Relaxed surfaces of AcMg2Pd2 (I4/mmm)

Miller indices refer to the conventional cell with roughly a = 4.2 Å, c = 12.4 Å. A slab's termination, or an adsorbate's site, needn't be the most stable one. Unless it was free, the lattice is the bulk crystal's, which may come from another functional.

A (112) slab with H added as an adsorbate (3 Ac, 1 H, 6 Mg and 6 Pd atoms), relaxed in RPBE with the first 9 atoms held:
16
Lattice="6.1103 0 0 0 7.0162 0 0 0 22.5318" pbc="T T F"
Pd 0 4.474 6.97
Mg 1.493 2.251 7.226
Mg 4.617 2.251 7.226
Ac 3.055 5.699 7.448
Pd 0 0.047 7.89
Pd 3.055 3.09 9.381
Mg 1.521 0.847 10.016
Mg 4.59 0.847 10.016
Ac 0 4.355 10.016
Pd 3.055 5.604 10.654
Pd 0 1.723 12.075
Ac 3.055 2.925 12.638
Mg 1.534 6.551 12.858
Mg 4.577 6.551 12.858
Pd 0 4.325 13.012
H 3.055 0.563 13.752

A (112) slab with CO added as an adsorbate (3 Ac, 1 C, 6 Mg, 1 O and 6 Pd atoms), relaxed in RPBE with the first 9 atoms held:
17
Lattice="6.1103 0 0 0 7.0162 0 0 0 22.5318" pbc="T T F"
Pd 0 4.474 6.97
Mg 1.493 2.251 7.226
Mg 4.617 2.251 7.226
Ac 3.055 5.699 7.448
Pd 0 0.047 7.89
Pd 3.055 3.09 9.381
Mg 1.521 0.847 10.016
Mg 4.59 0.847 10.016
Ac 0 4.355 10.016
Pd 3.055 5.609 10.659
Pd 0.001 1.687 12.141
Ac 3.057 2.984 12.642
Mg 1.488 6.419 12.789
Mg 4.632 6.413 12.788
Pd 0.017 4.205 13.474
C 0.053 4.215 15.422
O 0.074 4.349 16.575

A (112) slab with CO added as an adsorbate (3 Ac, 1 C, 6 Mg, 1 O and 6 Pd atoms), relaxed in RPBE with the first 9 atoms held:
17
Lattice="6.1103 0 0 0 7.0162 0 0 0 22.5318" pbc="T T F"
Pd 0 4.474 6.97
Mg 1.493 2.251 7.226
Mg 4.617 2.251 7.226
Ac 3.055 5.699 7.448
Pd 0 0.047 7.89
Pd 3.055 3.09 9.381
Mg 1.521 0.847 10.016
Mg 4.59 0.847 10.016
Ac 0 4.355 10.016
Pd 3.054 5.616 10.646
Pd 6.11 1.612 12.343
Ac 3.054 2.994 12.571
Mg 1.506 6.439 12.797
Mg 4.6 6.439 12.797
Pd 6.108 4.219 13.226
C 6.106 2.387 14.257
O 6.1 2.152 15.418

A (112) slab (3 Ac, 6 Mg and 6 Pd atoms), relaxed in RPBE with the first 9 atoms held:
15
Lattice="6.1103 0 0 0 7.0162 0 0 0 22.5318" pbc="T T F"
Pd 0 4.474 6.97
Mg 1.493 2.251 7.226
Mg 4.617 2.251 7.226
Ac 3.055 5.699 7.448
Pd 0 0.047 7.89
Pd 3.055 3.09 9.381
Mg 1.521 0.847 10.016
Mg 4.59 0.847 10.016
Ac 0 4.355 10.016
Pd 3.055 5.622 10.645
Pd 0 1.621 12.145
Ac 3.056 2.991 12.576
Mg 1.494 6.437 12.807
Mg 4.618 6.436 12.806
Pd 0.001 4.213 13.056
